Relaxed structures: Fm-3m HgF2(110) on F-43m GaAs(110)

1 cell of HgF2(110) on 1 of GaAs(110), with [1-10] along [1-10]; the film is strained by +2.0% and +2.0% in the plane and −2.5% along its normal. The learned potential PET-MAD placed the film on the substrate, for up to three pairs of terminations. DFT then relaxed up to 6 Å on each side of the interface, with the rest of the substrate held and the rest of the film rigid, and the same atoms of each slab alone.

The interface (12 As, 24 F, 12 Ga and 12 Hg atoms), relaxed in r2SCAN+rVV10:
60
Lattice="3.9949 0 0 0 5.6497 0 0 0 60.48" pbc="T T F"
As 3.987 1.229 7.494
Ga 1.99 2.421 8.163
Ga 3.994 0.015 9.647
As 1.995 4.246 9.747
As 3.994 1.387 11.713
Ga 1.997 2.811 11.745
Ga 0 0 13.727
As 1.998 4.237 13.727
As 0 1.412 15.724
Ga 1.998 2.825 15.724
Ga 0 0 17.721
As 1.998 4.237 17.721
As 0 1.412 19.719
Ga 1.998 2.825 19.719
Ga 0 0 21.716
As 1.998 4.237 21.716
As 0 1.412 23.714
Ga 1.998 2.825 23.714
Ga 0.001 0.02 25.744
As 1.998 4.25 25.692
Ga 1.999 2.782 27.652
As 0.002 1.381 27.764
As 2.001 4.297 29.589
Ga 0.003 5.618 29.925
F 0.003 1.513 30.932
Hg 2.002 3.022 31.693
F 0.005 4.846 31.861
F 2.004 1.704 33.418
Hg 0.006 0.247 33.763
F 2.004 4.484 33.793
F 0.005 1.703 35.465
Hg 2.002 3.145 35.621
F 0.005 4.515 35.687
Hg 0.004 0.354 37.498
F 2.002 1.767 37.498
F 2.002 4.592 37.498
F 0.004 1.767 39.407
Hg 2.002 3.179 39.407
F 0.004 4.592 39.407
Hg 0.004 0.354 41.317
F 2.002 1.767 41.317
F 2.002 4.592 41.317
F 0.004 1.767 43.226
Hg 2.002 3.179 43.226
F 0.004 4.592 43.226
Hg 0.004 0.354 45.136
F 2.002 1.767 45.136
F 2.002 4.592 45.136
F 0.004 1.767 47.045
Hg 2.002 3.179 47.045
F 0.004 4.592 47.045
Hg 0.005 0.351 48.948
F 2.096 1.744 48.945
F 1.91 4.605 48.945
F 0.226 1.828 50.85
Hg 2.004 3.174 50.931
F 3.783 4.523 50.851
Hg 0.005 0.346 52.814
F 2.435 1.674 52.93
F 1.578 4.672 52.929

The strained slab of Fm-3m HgF2(110) alone (24 F and 12 Hg atoms), relaxed in r2SCAN+rVV10:
36
Lattice="3.9949 0 0 0 5.6497 0 0 0 34.56" pbc="T T F"
F 0.433 1.867 6.667
F 3.57 4.503 6.669
Hg 2.001 3.185 6.783
Hg 0.004 0.362 8.65
F 2.216 1.713 8.712
F 1.784 4.656 8.711
F 0.1 1.794 10.602
Hg 2.001 3.187 10.615
F 3.901 4.585 10.602
Hg 0.003 0.364 12.506
F 2.001 1.777 12.506
F 2.001 4.601 12.506
F 0.003 1.777 14.416
Hg 2.001 3.189 14.416
F 0.003 4.601 14.416
Hg 0.003 0.364 16.325
F 2.001 1.777 16.325
F 2.001 4.601 16.325
F 0.003 1.777 18.235
Hg 2.001 3.189 18.235
F 0.003 4.601 18.235
Hg 0.003 0.364 20.144
F 2.001 1.777 20.144
F 2.001 4.601 20.144
F 0.003 1.777 22.053
Hg 2.001 3.189 22.053
F 0.003 4.601 22.053
Hg 0.005 0.361 23.956
F 2.095 1.754 23.954
F 1.91 4.615 23.953
F 0.225 1.838 25.858
Hg 2.004 3.184 25.939
F 3.782 4.532 25.859
Hg 0.005 0.356 27.823
F 2.434 1.684 27.938
F 1.577 4.682 27.937
